Relaxed structures from a DFT study of the reaction Si-O + NH3 → Si-NH2 + H-O of one molecule with one Si-O bond in fluorosilicate glass (SiOF) with 7% F (modelled as Si36F8O68)

They can include metastable forms, forms that only their symmetry keeps from distorting, and reference structures, such as a clean host or a free molecule. Many lattices were held, and may come from another functional. Learned potentials proposed many of the starting structures, and made any amorphous part.

A cell of the film with the gas or its products, at a minimum along the reaction's path (8 F, 3 H, 1 N, 68 O and 36 Si atoms), relaxed in r2SCAN+rVV10:
116
Lattice="12.0532 0.0236 -0.2607 0.0233 12.0602 -0.1696 -0.2632 -0.1715 11.6149" pbc="T T T"
Si 3.905 11.417 -0.159
O 3.338 9.917 -0.142
O 10.944 2.412 -0.011
O 3.426 7.332 0.145
O 5.869 3.304 0.18
O 8.995 0.7 0.393
O 11.121 8.501 0.432
O 5.322 11.633 0.591
O 2.719 0.237 0.694
O 7.108 7.308 0.76
O 3.413 2.731 0.99
Si 9.904 1.832 1.104
O 4.336 5.158 1.224
Si 4.738 3.609 1.298
Si 3.576 6.534 1.539
O 8.89 2.97 1.639
Si 2.809 1.443 1.759
F 7.303 10.635 1.894
Si 10.791 8.35 2.001
O 8.389 5.479 2.096
O 2.086 6.351 2.131
Si 7.936 7.026 2.115
Si 5.932 11.413 2.07
O 1.305 1.751 2.244
O 9.242 7.966 2.222
O 10.77 1.238 2.318
O 11.726 7.181 2.622
O 4.447 7.288 2.68
O 11.122 9.787 2.657
O 5.264 3.23 2.783
Si 8.942 4.133 2.757
O 4.896 10.423 2.826
O 6.185 0.706 3.047
O 3.772 1.077 2.998
O 10.491 4.31 3.181
Si 0.165 1.314 3.282
Si 1.07 6.51 3.367
O 6.979 7.267 3.395
Si 5.138 1.86 3.702
O 0.496 11.913 3.734
Si 5.465 7.311 3.938
Si 11.6 10.683 3.906
O 0.864 5.019 3.973
O 8.091 3.753 4.07
Si 11.719 4.063 4.181
O 2.811 9.756 4.347
Si 4.398 10.026 4.291
O 0.133 2.487 4.416
O 1.678 7.431 4.55
O 10.311 11.316 4.631
H 2.86 2.435 4.699
O 5.177 8.682 4.755
O 8.8 1.411 5.043
O 6.199 2.157 4.99
O 5.206 6.108 5.01
N 3.811 2.363 5.064
Si 7.719 2.615 5.146
Si 1.751 8.898 5.226
O 0.355 9.699 5.182
O 4.717 11.225 5.34
F 7.631 9.986 5.408
H 4.031 3.239 5.545
O 11.32 4.459 5.7
Si 9.75 0.372 5.816
H 3.795 1.642 5.796
F 11.103 7.045 5.925
F 10.967 1.151 6.46
F 7.899 3.234 6.6
O 3.538 4.87 6.639
Si 11.626 5.732 6.64
Si 4.796 5.933 6.565
O 2.18 8.758 6.778
O 9.001 11.679 6.841
Si 7.815 10.595 6.859
Si 4.903 11.235 6.948
O 1.159 5.917 7.143
O 4.323 7.311 7.229
O 6.47 11.376 7.285
O 5.995 5.328 7.44
O 4.071 0.476 7.649
O 4.364 9.888 7.637
Si 2.305 4.932 7.692
Si 3.455 8.561 7.751
O 8.157 9.386 7.866
O 1.634 3.489 7.953
O 10.915 5.533 8.046
O 8.334 5.595 8.528
Si 6.796 5.217 8.836
O 11.708 2.297 9.099
F 2.903 5.47 9.056
Si 3.646 0.919 9.155
O 2.075 1.277 9.213
Si 9.788 5.414 9.183
Si 1.211 2.625 9.264
O 3.032 8.296 9.283
O 6.653 3.73 9.44
Si 8.544 9.533 9.438
O 9.289 1.375 9.573
O 4.493 2.228 9.575
O 10.109 9.181 9.66
O 8.177 11.05 9.831
O 9.85 3.977 9.883
O 6.254 6.27 9.937
O 3.924 11.713 9.934
Si 10.395 2.472 10.021
F 0.251 7.851 10.211
O 6.786 1.244 10.337
Si 5.902 2.596 10.302
O 10.079 6.567 10.277
O 7.741 8.462 10.313
Si 8.222 0.522 10.466
F 1.557 3.51 10.533
Si 10.822 7.987 10.491
Si 3.592 8.377 10.802
O 5.206 8.483 10.778
Si 6.524 7.569 10.859

A cell of the film after the reaction (8 F, 3 H, 1 N, 68 O and 36 Si atoms), relaxed in r2SCAN+rVV10:
116
Lattice="12.0532 0.0236 -0.2607 0.0233 12.0602 -0.1696 -0.2632 -0.1715 11.6149" pbc="T T T"
O 3.31 10.039 -0.123
O 10.658 2.591 0.113
O 5.645 3.079 0.242
O 3.526 7.42 0.198
O 2.682 0.516 0.301
O 8.809 0.755 0.418
O 10.983 8.443 0.481
O 5.195 11.806 0.647
O 7.117 7.41 0.797
Si 9.684 1.858 1.194
O 4.298 5.127 1.208
Si 4.705 3.59 1.451
Si 3.585 6.535 1.546
O 3.343 2.745 1.561
Si 2.541 1.353 1.673
O 0.979 1.674 1.907
O 8.662 2.916 1.877
F 7.299 10.976 1.871
O 8.423 5.492 2.001
O 2.065 6.414 2.075
Si 7.917 7.021 2.145
Si 10.742 8.336 2.067
Si 5.832 11.53 2.099
O 10.57 1.187 2.353
O 9.201 7.966 2.365
O 11.722 7.189 2.651
O 11.064 9.779 2.708
Si 9.02 4.22 2.763
O 4.436 7.187 2.76
O 5.017 10.344 2.825
O 3.111 0.43 2.866
O 5.508 3.397 2.865
O 10.63 4.308 2.898
O 5.942 0.807 3.15
Si 0.035 1.282 3.15
Si 1.09 6.539 3.352
O 6.955 7.09 3.44
O 0.445 11.915 3.625
H 3.33 0.943 3.7
Si 5.566 2.169 3.941
O 0.932 5.032 3.936
Si 11.612 10.695 3.911
Si 11.77 4.051 4.016
Si 5.454 7.189 4.015
O 0.159 2.473 4.258
O 8.451 4.08 4.272
Si 4.495 9.957 4.29
O 2.904 9.731 4.378
O 1.709 7.445 4.54
N 4.047 2.076 4.742
O 10.383 11.362 4.72
H 3.526 2.95 4.793
O 5.237 8.599 4.779
O 6.694 2.365 5.086
O 5.156 6.013 5.11
O 9.261 1.707 5.22
Si 1.804 8.905 5.234
O 0.427 9.738 5.16
Si 8.181 2.903 5.334
O 4.873 11.155 5.309
F 7.746 10.073 5.398
O 11.241 4.416 5.51
F 11.07 7.008 5.641
H 4.052 1.65 5.669
Si 9.968 0.446 5.94
Si 11.488 5.709 6.449
F 11.26 0.981 6.681
Si 4.701 5.846 6.662
F 8.276 3.491 6.8
O 3.409 4.836 6.757
O 2.193 8.748 6.8
Si 7.905 10.668 6.856
Si 4.979 11.194 6.917
O 9.021 11.828 6.859
O 0.996 5.86 7.084
O 4.291 7.265 7.288
O 6.529 11.366 7.314
O 4.13 0.446 7.549
O 5.886 5.245 7.572
O 4.419 9.853 7.599
Si 2.13 4.934 7.75
O 10.614 5.603 7.765
Si 3.473 8.559 7.776
O 8.294 9.453 7.842
O 1.449 3.52 8.117
O 8.195 5.674 8.718
Si 3.663 0.884 9.035
O 2.077 1.181 9.039
Si 6.666 5.259 8.988
Si 9.735 5.452 9.096
F 2.635 5.589 9.103
O 3.081 8.374 9.331
O 11.759 2.176 9.405
Si 1.234 2.508 9.366
Si 8.576 9.554 9.439
O 4.438 2.234 9.481
O 9.255 1.394 9.623
O 6.563 3.801 9.668
O 9.915 3.992 9.721
O 10.133 9.211 9.715
O 4.028 11.695 9.828
O 8.167 11.056 9.856
O 6.08 6.364 10.02
Si 10.343 2.497 10.107
O 10.22 6.564 10.163
O 7.74 8.448 10.249
O 6.708 1.235 10.264
Si 5.784 2.559 10.334
F 0.319 7.984 10.382
Si 8.148 0.538 10.463
Si 10.844 8.005 10.528
F 1.812 3.227 10.661
Si 6.494 7.664 10.896
Si 3.62 8.494 10.856
O 5.235 8.665 10.86
Si 3.616 11.368 11.358

A cell of the film with the gas or its products, at a minimum along the reaction's path (8 F, 3 H, 1 N, 68 O and 36 Si atoms), relaxed in r2SCAN+rVV10:
116
Lattice="12.0532 0.0236 -0.2607 0.0233 12.0602 -0.1696 -0.2632 -0.1715 11.6149" pbc="T T T"
O 5.669 3.768 -0.13
Si 4.238 11.294 -0.014
O 3.329 7.395 0.174
O 10.781 2.74 0.364
O 8.918 0.872 0.534
O 11.092 8.58 0.488
O 7.08 7.247 0.724
O 5.682 10.956 0.656
O 3.526 2.633 1.028
O 3.282 0.044 1.203
Si 4.716 3.74 1.16
Si 9.791 1.939 1.368
O 4.095 5.184 1.388
Si 3.43 6.629 1.58
Si 2.984 1.427 1.968
Si 10.702 8.433 2.043
O 8.732 2.927 2.087
O 1.92 6.496 2.114
Si 7.849 7.081 2.134
O 9.16 8.009 2.188
Si 6.106 11.228 2.181
O 1.412 1.533 2.299
O 8.249 5.521 2.305
O 10.773 1.193 2.4
O 5.595 3.297 2.466
F 7.458 10.476 2.479
O 6.293 0.745 2.623
O 11.599 7.267 2.714
O 4.328 7.407 2.682
O 10.984 9.866 2.743
Si 8.805 4.222 3.052
O 4.897 10.685 3.087
Si 0.186 1.282 3.325
Si 5.451 1.934 3.333
O 6.865 7.497 3.338
O 3.863 1.53 3.361
O 10.362 4.413 3.415
Si 0.959 6.593 3.393
Si 5.369 7.426 3.926
O 0.42 11.928 3.903
O 0.783 5.082 3.953
Si 11.486 10.709 4.026
Si 11.693 4.108 4.245
O 0.143 2.549 4.344
O 7.982 3.918 4.415
O 2.694 9.842 4.351
Si 4.28 10.124 4.453
O 1.635 7.484 4.55
O 6.055 2.159 4.815
O 5.043 8.746 4.806
O 10.202 11.337 4.782
O 5.226 6.168 4.929
O 8.628 1.435 5.063
H 2.662 3.39 5.156
Si 7.544 2.622 5.261
Si 1.679 8.935 5.25
O 0.251 9.69 5.256
O 4.496 11.223 5.612
F 7.374 10.079 5.653
O 11.462 4.382 5.822
Si 9.584 0.426 5.895
H 1.555 2.551 6.068
N 2.464 3.016 6.085
F 11.57 6.96 6.089
H 3.167 2.29 6.254
F 10.774 1.27 6.513
Si 5.005 5.951 6.527
O 4.095 4.641 6.705
F 7.481 2.97 6.797
O 2.171 8.768 6.774
O 8.782 11.825 6.937
O 1.594 5.533 6.991
Si -0.007 5.566 7.001
Si 7.598 10.74 7.077
O 6.43 5.739 7.25
O 4.304 7.249 7.165
Si 4.68 11.212 7.212
Si 2.663 4.397 7.52
O 6.246 11.507 7.518
Si 3.411 8.433 7.757
O 4.313 9.784 7.857
O 3.713 0.33 7.971
O 8.009 9.568 8.107
O 11.418 5.502 8.209
O 1.695 3.313 8.345
O 8.766 5.463 8.281
Si 7.184 5.413 8.628
F 3.257 5.051 8.908
O 6.731 3.987 9.243
Si 10.116 5.551 9.155
O 2.911 8.065 9.246
O 4.621 2.351 9.314
Si 3.712 1.019 9.443
Si 8.465 9.846 9.647
O 9.338 1.712 9.806
Si 1.342 2.73 9.784
O 6.918 6.521 9.763
O 10.042 9.539 9.84
O -0.201 2.312 9.917
O 8.126 11.402 9.869
O 2.235 1.393 9.971
O 10.155 6.897 10.046
Si 5.916 2.918 10.111
O 10.126 4.28 10.135
F 0.265 8.328 10.267
Si 10.47 2.73 10.366
O 4.319 -0.048 10.48
O 6.823 1.629 10.464
Si 10.823 8.289 10.51
Si 8.212 0.839 10.591
O 5.164 8.222 10.603
Si 3.559 8.295 10.705
O 7.676 8.893 10.669
Si 6.642 7.664 10.847
F 1.626 3.794 10.927
O 3.178 9.788 11.211

A cell of the film with the gas or its products, at a minimum along the reaction's path (8 F, 3 H, 1 N, 68 O and 36 Si atoms), relaxed in r2SCAN+rVV10:
116
Lattice="12.0532 0.0236 -0.2607 0.0233 12.0602 -0.1696 -0.2632 -0.1715 11.6149" pbc="T T T"
O 5.649 3.455 -0.15
Si 4.189 11.419 -0.117
O 3.163 7.543 0.192
O 7.335 6.934 0.537
O 11.28 8.639 0.462
O 5.646 11.129 0.546
O 10.372 3.073 0.598
O 8.82 0.928 0.673
O 3.343 2.767 1.022
O 4.208 5.28 1.018
O 3.204 0.148 1.09
Si 4.651 3.747 1.069
Si 3.449 6.619 1.482
Si 9.585 2.033 1.562
Si 2.879 1.494 1.923
Si 7.946 7.041 2.033
O 9.299 7.899 2.031
Si 10.819 8.408 1.988
O 2.019 6.285 2.135
Si 6.056 11.366 2.08
O 1.31 1.536 2.273
O 8.5 2.88 2.407
F 7.419 10.637 2.38
O 10.69 1.287 2.469
O 5.427 3.413 2.47
O 6.207 0.875 2.566
O 8.165 5.535 2.582
O 4.37 7.339 2.604
O 11.723 7.251 2.653
O 11.002 9.818 2.759
O 6.905 7.796 3
O 4.837 10.772 2.952
Si 0.127 1.303 3.347
O 3.772 1.562 3.306
Si 5.343 2.027 3.312
Si 8.723 4.219 3.297
Si 1.045 6.544 3.386
O 10.319 4.364 3.484
Si 5.501 7.559 3.74
O 0.37 11.93 3.888
O 0.761 5.087 4.027
Si 11.493 10.679 4.034
Si 11.673 4.102 4.297
O 0.165 2.558 4.386
O 2.72 9.915 4.368
Si 4.305 10.21 4.354
O 1.757 7.505 4.468
O 5.086 8.831 4.641
O 8.003 3.918 4.721
O 5.969 2.22 4.789
O 5.672 6.36 4.805
O 10.192 11.284 4.785
O 8.486 1.318 5.106
Si 1.742 8.931 5.228
O 0.303 9.673 5.253
Si 7.449 2.543 5.364
O 4.619 11.283 5.513
H 1.84 2.723 5.597
F 7.42 10.031 5.706
Si 9.555 0.379 5.886
O 11.421 4.394 5.867
F 11.723 6.955 5.948
O 4.083 4.877 6.117
Si 5.191 6.038 6.311
F 10.729 1.301 6.41
N 2.311 2.821 6.494
H 2.986 2.061 6.585
O 2.268 8.692 6.74
F 7.312 2.722 6.928
Si 2.825 4.375 6.977
O 1.621 5.451 6.967
Si 0.013 5.582 6.987
O 8.863 11.76 6.991
O 4.499 7.283 7.066
Si 7.633 10.727 7.117
Si 4.747 11.257 7.118
O 6.436 5.519 7.191
O 6.297 11.556 7.493
H 0.96 2.774 7.664
Si 3.557 8.428 7.689
O 3.733 0.348 7.845
O 4.388 9.819 7.752
O 11.409 5.777 8.164
O 7.969 9.564 8.178
O 8.789 5.487 8.36
O 0.48 3.134 8.455
F 3.327 4.313 8.484
Si 7.192 5.428 8.611
O 4.886 2.293 9.087
Si 10.183 5.529 9.172
O 3.152 8.017 9.201
Si 3.779 1.141 9.262
O 6.816 4.079 9.404
O 6.773 6.69 9.52
O 2.348 1.729 9.662
Si 8.517 9.784 9.694
O 10.077 9.38 9.784
Si 1.185 2.818 9.867
O 9.643 1.564 10.016
O 10.365 4.152 9.965
O 8.303 11.343 9.998
Si 6.047 2.84 10.063
O 10.197 6.762 10.229
F 0.305 8.185 10.155
O 7.044 1.609 10.316
O 4.231 0.092 10.386
F 1.737 4.142 10.548
Si 10.902 8.192 10.504
Si 8.371 0.793 10.672
Si 10.566 2.73 10.669
Si 3.596 8.342 10.726
O 7.696 8.863 10.723
Si 6.682 7.609 10.83
O 0.061 2.252 10.881
O 5.188 8.179 10.917
O 3.207 9.877 11.069

A cell of the film after the reaction (8 F, 3 H, 1 N, 68 O and 36 Si atoms), relaxed in r2SCAN+rVV10:
116
Lattice="12.0532 0.0236 -0.2607 0.0233 12.0602 -0.1696 -0.2632 -0.1715 11.6149" pbc="T T T"
O 5.717 3.479 -0.106
Si 4.147 11.472 -0.088
O 3.208 7.55 0.226
O 10.336 3.072 0.523
O 11.26 8.691 0.493
O 5.629 11.209 0.529
O 8.777 0.938 0.649
O 7.283 6.989 0.595
O 3.415 2.795 1.065
Si 4.726 3.769 1.117
O 4.279 5.301 1.073
O 3.196 0.183 1.165
Si 9.601 2.017 1.518
Si 3.502 6.637 1.524
Si 2.927 1.546 1.987
Si 10.828 8.414 2.023
Si 7.952 7.033 2.065
O 9.322 7.865 2.059
Si 6.077 11.363 2.063
O 2.075 6.286 2.176
O 10.751 1.243 2.337
O 1.364 1.65 2.337
F 7.437 10.598 2.284
O 8.572 2.854 2.437
O 5.515 3.413 2.506
O 8.162 5.497 2.526
O 6.264 0.854 2.614
O 4.417 7.373 2.64
O 11.776 7.274 2.653
O 10.97 9.817 2.821
O 4.884 10.74 2.95
O 6.96 7.754 3.105
Si 0.134 1.319 3.329
Si 5.425 2.028 3.349
Si 8.77 4.229 3.281
O 3.842 1.594 3.36
Si 1.078 6.54 3.412
O 10.355 4.442 3.454
Si 5.53 7.547 3.805
O 0.413 11.93 3.831
O 0.782 5.077 4.038
Si 11.54 10.701 4.047
Si 11.68 4.107 4.304
O 0.025 2.523 4.409
O 2.77 9.897 4.368
Si 4.353 10.203 4.364
O 1.777 7.497 4.508
O 8.062 3.958 4.719
O 5.14 8.837 4.694
O 6.066 2.219 4.821
O 5.632 6.336 4.863
O 10.305 11.37 4.858
O 8.62 1.398 5.167
Si 1.784 8.935 5.243
O 0.356 9.7 5.259
Si 7.535 2.59 5.392
O 4.654 11.295 5.508
H 2.987 2.531 5.574
F 7.494 10.103 5.663
O 11.378 4.42 5.868
F 11.647 6.991 5.889
Si 9.636 0.429 5.97
O 4.004 4.891 6.18
N 2.37 2.9 6.287
Si 5.134 6.018 6.368
H 1.633 2.265 6.541
F 10.794 1.332 6.602
O 2.29 8.722 6.765
F 7.401 2.779 6.955
Si 2.706 4.381 6.987
O 1.555 5.533 6.989
Si -0.044 5.642 6.962
O 8.903 11.789 7.033
O 4.499 7.292 7.122
Si 7.67 10.749 7.101
Si 4.776 11.273 7.116
O 6.371 5.468 7.245
O 6.333 11.568 7.481
Si 3.572 8.457 7.723
O 3.761 0.35 7.845
O 4.427 9.835 7.757
H -0.165 2.727 7.893
O 11.313 5.849 8.125
O 8.004 9.56 8.134
O 0.5 3.265 8.349
O 8.71 5.606 8.424
F 3.132 4.339 8.527
Si 7.124 5.402 8.666
O 4.795 2.366 9.139
Si 3.721 1.173 9.233
Si 10.134 5.575 9.177
O 3.156 8.082 9.242
O 6.873 3.997 9.417
O 2.25 1.721 9.563
O 6.597 6.596 9.611
Si 8.536 9.741 9.661
Si 1.101 2.804 9.788
O 10.1 9.345 9.76
O 9.497 1.577 9.947
O 10.307 4.134 9.861
O 8.297 11.287 10.016
Si 6.02 2.813 10.083
F 0.329 8.166 10.22
O 6.917 1.494 10.3
O 10.23 6.738 10.305
O 4.118 0.149 10.406
Si 10.915 8.187 10.544
Si 10.463 2.714 10.58
F 1.593 4.097 10.55
Si 8.286 0.751 10.655
O -0.07 2.157 10.691
O 7.73 8.775 10.652
Si 3.594 8.396 10.771
Si 6.635 7.608 10.857
O 5.194 8.297 10.952
O 3.165 9.915 11.141

A cell of the film after the gas was taken out (8 F, 68 O and 36 Si atoms), relaxed in r2SCAN+rVV10:
112
Lattice="12.0532 0.0236 -0.2607 0.0233 12.0602 -0.1696 -0.2632 -0.1715 11.6149" pbc="T T T"
O 5.713 3.744 -0.091
Si 4.146 11.304 0.011
O 3.256 7.342 0.139
O 10.935 2.616 0.189
O 8.994 0.874 0.533
O 11.133 8.505 0.535
O 5.642 11.068 0.606
O 7.145 7.184 0.727
O 3.565 2.581 0.99
O 3.196 0.026 1.248
Si 4.716 3.72 1.167
Si 9.927 1.958 1.287
O 4.018 5.14 1.344
Si 3.393 6.6 1.558
O 8.919 3.034 1.942
Si 2.99 1.438 1.989
Si 7.91 7.065 2.147
Si 10.722 8.438 2.092
Si 6.13 11.268 2.124
O 1.902 6.547 2.152
O 9.159 8.08 2.234
O 1.435 1.646 2.319
O 8.45 5.557 2.312
F 7.502 10.516 2.319
O 10.857 1.296 2.413
O 5.571 3.318 2.497
O 6.315 0.769 2.644
O 4.354 7.36 2.62
O 11.041 9.891 2.728
O 11.595 7.281 2.816
Si 8.943 4.222 3.034
O 4.977 10.63 3.041
O 6.873 7.36 3.347
Si 0.256 1.348 3.378
O 3.882 1.507 3.364
Si 5.451 1.946 3.361
Si 0.975 6.618 3.46
O 10.449 4.371 3.571
Si 5.359 7.345 3.891
O 0.491 11.951 3.866
O 0.852 5.105 4.01
Si 11.552 10.748 3.998
O 8.003 3.866 4.304
O 2.76 9.837 4.309
Si 11.818 4.109 4.364
Si 4.354 10.083 4.408
O 0.241 2.552 4.464
O 1.661 7.501 4.627
O 10.271 11.382 4.746
O 6.071 2.171 4.836
O 5.074 8.678 4.763
O 5.111 6.094 4.903
O 8.633 1.408 5.051
Si 7.577 2.621 5.223
O 0.308 9.735 5.242
Si 1.736 8.989 5.251
F 7.481 10.049 5.621
O 4.618 11.16 5.57
Si 9.637 0.446 5.876
O 11.634 4.464 5.932
F 11.418 7.053 6.146
F 10.791 1.336 6.489
Si 4.843 5.904 6.489
F 7.581 3.038 6.745
O 3.742 4.717 6.733
O 2.238 8.906 6.781
O 8.893 11.795 6.927
Si 7.703 10.718 7.043
Si -0.104 5.719 7.124
O 4.242 7.24 7.152
Si 4.8 11.197 7.167
O 6.21 5.547 7.258
O 1.48 5.917 7.381
O 6.362 11.506 7.473
Si 3.458 8.5 7.761
O 4.463 9.769 7.845
O 3.826 0.301 7.908
Si 2.59 4.841 7.859
O 8.091 9.545 8.079
O 1.794 3.477 8.192
O 8.581 5.538 8.302
O 11.219 5.562 8.269
Si 7.01 5.338 8.64
F 3.31 5.32 9.194
Si 9.915 5.534 9.204
O 11.767 2.462 9.33
O 6.712 3.876 9.251
O 2.955 8.149 9.252
Si 3.655 0.988 9.357
O 4.566 2.323 9.4
Si 1.286 2.738 9.542
Si 8.476 9.771 9.644
O 2.11 1.365 9.653
O 9.318 1.597 9.736
O 6.633 6.429 9.763
O 10.045 9.453 9.891
O 8.116 11.309 9.941
O 9.915 4.189 10.079
Si 10.433 2.672 10.214
Si 5.904 2.833 10.162
O 9.973 6.813 10.192
F 0.178 8.07 10.237
O 4.114 -0.076 10.462
O 6.809 1.537 10.497
Si 8.218 0.765 10.606
Si 10.768 8.172 10.566
O 7.657 8.765 10.582
F 1.599 3.706 10.762
Si 3.529 8.305 10.754
O 5.135 8.258 10.761
Si 6.586 7.596 10.865
O 3.111 9.762 11.315

A cell of the film with the gas or its products, at a minimum along the reaction's path (8 F, 3 H, 1 N, 68 O and 36 Si atoms), relaxed in r2SCAN+rVV10:
116
Lattice="11.8931 -0.1358 -0.2051 -0.1372 11.8298 0.1637 -0.206 0.1629 12.0272" pbc="T T T"
Si 11.415 0.329 -0.151
O 5.901 3.405 0.133
O 10.965 3.71 0.367
F 10.09 0.013 0.65
Si 0.535 3.16 0.686
O 0.37 1.567 0.862
O 7.197 8.088 0.91
F 3.583 11.664 0.928
O 6.129 5.709 1.378
Si 5.682 4.16 1.528
O 2.28 7.366 1.482
O 1.411 3.766 1.888
O 4.099 4.087 1.929
Si 6.617 7.096 2.038
Si 3.495 11.514 2.5
O 6.605 3.47 2.665
O 5.331 7.786 2.729
Si 2.712 4.101 2.781
O 4.315 10.205 2.944
O 1.943 11.37 2.88
O 4.275 1.031 2.958
Si 2.028 7.07 3.04
O 7.777 6.819 3.131
O 11.741 0.548 3.294
F 9.921 2.347 3.254
O 2.477 5.567 3.42
O 0.462 7.311 3.368
O -0.15 9.903 3.525
Si 4.425 8.75 3.643
O 2.953 8.12 3.862
Si 0.682 11.244 3.871
O 7.215 1.202 3.959
O 2.802 2.982 3.96
Si 11.547 8.307 3.993
Si 6.745 2.741 4.086
O 9.987 7.912 4.103
Si 10.588 1.241 4.168
Si 3.968 1.906 4.303
Si 8.605 7.162 4.476
O 9.497 0.135 4.615
O 5.275 2.725 4.774
O 7.151 10.52 4.848
Si 7.915 0.145 4.949
O 7.804 3.493 5.026
O 5.126 8.879 5.095
O 8.929 5.828 5.319
O 3.565 0.85 5.446
O 7.662 8.051 5.442
O 1.198 11.291 5.409
O 11.159 1.944 5.482
O 0.379 8.577 5.625
Si 6.599 9.231 5.636
Si 8.462 4.498 6.079
Si 2.268 0.321 6.252
O 7.659 0.51 6.51
F 9.769 3.861 6.7
O 0.652 4.081 6.676
O 1.557 1.629 6.838
Si 0.229 2.535 6.889
Si 0.228 8.218 7.172
F 6.452 9.509 7.186
O 7.467 4.7 7.309
O 0.231 6.618 7.266
O 10.71 8.723 7.46
Si 1.05 5.294 7.645
O 2.667 5.528 7.567
O 2.613 11.213 7.62
F 11.403 11.192 7.7
Si 8.184 0.145 7.994
O 1.446 8.839 8.038
O 11.501 2.201 8.148
O 8.939 10.609 8.119
O 5.102 4.662 8.317
Si 10.432 10.064 8.302
O 9.059 1.382 8.522
Si 6.677 4.644 8.705
Si 3.799 5.502 8.725
Si 2.323 10.052 8.681
F 9.487 6.682 8.805
O 4.276 6.987 9.068
Si 10.345 2.032 9.239
O 0.682 4.95 9.184
O 3.757 9.504 9.15
O 6.807 11.744 9.163
H 4.801 1.717 9.425
O 6.959 3.341 9.601
O 7.121 5.947 9.569
O 10.844 9.837 9.84
O 9.984 3.449 9.908
O 3.14 4.785 10.046
Si 4.254 8.263 10.042
O 1.514 10.607 9.974
Si 8.535 6.564 10.066
N 4.787 2.169 10.341
H 4.224 3.018 10.256
O 10.83 1.007 10.399
Si 1.578 4.845 10.515
O 5.707 8.517 10.643
O 8.289 8.036 10.66
Si 6.556 11.621 10.758
Si 0.313 10.08 10.926
F 5.007 11.296 10.916
H 4.288 1.543 10.977
Si 6.719 2.775 11.142
O 9.26 5.633 11.157
O 3.218 7.994 11.25
O 7.021 1.169 11.336
O 1.179 3.528 11.337
Si 9.512 4.037 11.356
O 1.332 6.131 11.447
Si 7.083 8.794 11.424
O 7.369 10.387 11.406
O 0.671 8.644 11.554
O 8.168 3.318 11.836
Si 1.823 7.585 11.934
O 0.054 11.113 12.134

A cell of the film with the gas or its products, at a minimum along the reaction's path (8 F, 3 H, 1 N, 68 O and 36 Si atoms), relaxed in r2SCAN+rVV10:
116
Lattice="11.8931 -0.1358 -0.2051 -0.1372 11.8298 0.1637 -0.206 0.1629 12.0272" pbc="T T T"
O 8.503 3.204 -0.091
F 10.116 0.4 0.143
O 5.888 3.291 0.122
O 11.093 3.753 0.308
F 3.331 0.008 0.727
Si 0.653 3.233 0.76
O 0.51 1.631 0.911
O 7.191 7.983 0.912
O 6.131 5.593 1.381
O 2.356 7.014 1.419
Si 5.602 4.066 1.506
O 4.012 4.035 1.856
O 1.323 3.903 2.05
Si 6.603 6.991 2.033
Si 3.37 11.455 2.411
O 4.261 10.113 2.499
O 6.422 3.326 2.686
O 5.304 7.687 2.687
Si 2.715 4.091 2.839
F 9.888 2.136 2.916
O 4.225 0.872 2.987
Si 2.101 6.964 3.011
O 1.926 11.182 3.045
O 11.647 0.323 3.19
O 7.738 6.741 3.164
O 0.528 7.164 3.316
Si 4.404 8.789 3.424
O 2.642 5.539 3.56
O -0.163 9.697 3.642
O 2.945 8.157 3.722
O 2.769 2.891 3.923
Si 0.602 11.077 3.947
Si 10.563 1.194 3.988
Si 11.591 8.068 4.031
O 10.041 7.645 4.085
Si 3.862 1.76 4.303
Si 6.557 3.032 4.256
Si 8.496 7.384 4.444
O 7.635 1.887 4.544
O 9.5 0.185 4.691
O 7.756 8.764 4.833
O 5.102 9.187 4.827
O 5.155 2.527 4.861
O 6.999 4.369 5.03
O 6.82 11.175 4.958
O 11.25 2.113 5.103
Si 8.004 0.493 5.235
O 3.331 0.775 5.443
Si 6.536 9.649 5.383
O 0.977 11.216 5.526
O 8.402 6.412 5.74
O 0.404 8.217 5.682
F 9.492 4.077 5.766
Si 8.143 4.856 6.049
Si 2.064 0.297 6.315
O 0.617 4.126 6.611
Si 0.075 2.602 6.697
O 7.944 0.604 6.84
O 1.323 1.598 6.895
F 6.472 9.53 6.961
Si 0.261 8.117 7.272
O 10.763 8.709 7.488
O 7.735 4.498 7.556
O 2.723 5.456 7.579
O 0.275 6.553 7.64
Si 1.115 5.183 7.712
O 2.502 11.267 7.7
O 10.98 2.3 7.752
F 11.296 11.196 7.882
O 1.49 8.837 8.038
O 5.218 4.719 8.268
O 8.889 10.426 8.348
Si 10.423 9.965 8.432
Si 8.086 11.844 8.475
Si 3.893 5.523 8.706
Si 2.322 10.052 8.723
Si 6.734 4.574 8.819
F 9.45 6.736 8.81
O 4.306 7.042 8.996
O 9.119 1.075 9.125
H 4.071 1.243 9.067
O 3.788 9.554 9.15
Si 10.406 2.04 9.222
O 0.858 4.539 9.182
O 6.722 11.637 9.31
O 6.859 3.264 9.747
O 7.159 5.883 9.69
H 3.9 2.687 9.829
N 4.227 1.731 9.949
O 9.973 3.444 9.898
O 10.896 9.688 9.948
Si 4.281 8.288 10.017
O 3.297 4.861 10.078
Si 8.557 6.591 10.108
O 1.535 10.535 10.052
O 11.457 1.285 10.214
Si 1.73 4.814 10.514
H 3.616 1.293 10.637
O 5.734 8.521 10.627
O 8.298 8.062 10.695
Si 6.441 11.612 10.909
Si 0.35 10.051 11.035
O 1.292 6.234 11.149
O 9.353 5.669 11.163
O 3.248 8.005 11.231
F 4.937 11.201 11.187
Si 6.902 2.792 11.305
O 6.926 1.184 11.445
Si 9.622 4.082 11.35
O 1.462 3.63 11.548
Si 7.077 8.796 11.468
O 7.318 10.395 11.556
Si 11.425 0.674 11.719
O 0.752 8.698 11.805
Si 1.865 7.537 11.909
O 0.064 11.184 12.143
